Relaxed structures: Si/Si0.21875Ge0.78125 on Si0.75Ge0.25(001)

Each layer is strained to the substrate's lattice, and an alloy is one quasirandom cell.

A superlattice of the two layers (Ge36Si60), relaxed in r2SCAN:
96
Lattice="7.7584 0 0 0 7.7584 0 0 0 33.2055" pbc="T T T"
Si 0.004 3.861 0.648
Si 0.004 0.019 0.676
Si 3.875 3.886 0.677
Si 3.875 7.752 0.695
Si 1.936 0.003 2.028
Si 1.933 3.877 2.012
Si 5.825 3.882 2.003
Si 5.823 7.756 2.019
Si 1.939 1.943 3.37
Si 5.82 1.943 3.36
Si 1.936 5.816 3.365
Si 5.823 5.816 3.364
Si 3.881 1.942 4.713
Si 7.757 1.941 4.714
Si 0 5.817 4.717
Si 3.879 5.817 4.71
Si -0.001 0 6.062
Si 3.88 -0.001 6.06
Si -0.001 3.879 6.064
Si 3.88 3.88 6.062
Si 1.94 0 7.41
Si 5.819 0 7.411
Si 1.94 3.879 7.41
Si 5.819 3.879 7.411
Si 1.939 1.94 8.758
Si 5.819 1.94 8.758
Si 1.939 5.818 8.759
Si 5.819 5.818 8.759
Si 0 1.942 10.108
Si 3.88 1.941 10.105
Si 0 5.816 10.108
Si 3.88 5.817 10.106
Si 3.88 0.001 11.448
Si 0 0 11.451
Si 0 3.879 11.464
Si 3.88 3.878 11.457
Si 5.817 0 12.796
Si 1.944 3.88 12.811
Si 5.815 3.878 12.814
Si 1.942 7.757 12.793
Si 1.946 1.929 14.147
Si 5.812 1.929 14.157
Si 1.946 5.828 14.151
Si 5.812 5.828 14.152
Si 0.006 1.927 15.482
Si 3.874 1.907 15.507
Si 0 5.829 15.476
Si 3.879 5.851 15.508
Ge 0.003 3.881 16.846
Si 3.875 0.001 16.903
Ge 3.876 3.878 16.859
Ge 0.004 7.755 16.893
Si 5.797 0.005 18.26
Ge 1.935 3.901 18.306
Ge 5.823 3.875 18.293
Si 1.961 7.738 18.282
Ge 1.917 1.907 19.698
Ge 5.843 1.9 19.706
Si 1.942 5.851 19.676
Ge 5.815 5.858 19.683
Si 0.005 1.924 21.116
Ge 3.875 1.928 21.122
Ge 0.03 5.836 21.094
Ge 3.848 5.833 21.106
Ge 0.032 0.024 22.546
Ge 0.004 3.857 22.511
Ge 3.875 3.879 22.543
Ge 3.847 0.003 22.577
Si 1.93 0.009 23.977
Ge 5.827 0.005 23.971
Ge 1.934 3.871 23.983
Ge 5.824 3.874 23.977
Ge 1.916 1.903 25.412
Ge 5.842 1.931 25.438
Ge 5.819 5.827 25.407
Ge 1.939 5.855 25.383
Si 0.01 1.924 26.835
Ge 0.006 5.831 26.831
Ge 3.869 1.899 26.858
Ge 3.873 5.859 26.853
Ge 0.011 3.853 28.222
Ge 0.004 0.023 28.277
Si 3.874 0.001 28.304
Ge 3.868 3.878 28.251
Si 5.801 0.01 29.65
Ge 1.931 3.896 29.697
Ge 5.827 3.87 29.663
Si 1.956 7.742 29.674
Ge 1.916 1.906 31.095
Ge 5.843 1.908 31.092
Si 1.937 5.85 31.062
Ge 5.82 5.85 31.057
Si 0 1.924 32.511
Ge 3.879 1.932 32.52
Ge 0.026 5.835 32.485
Ge 3.852 5.829 32.485
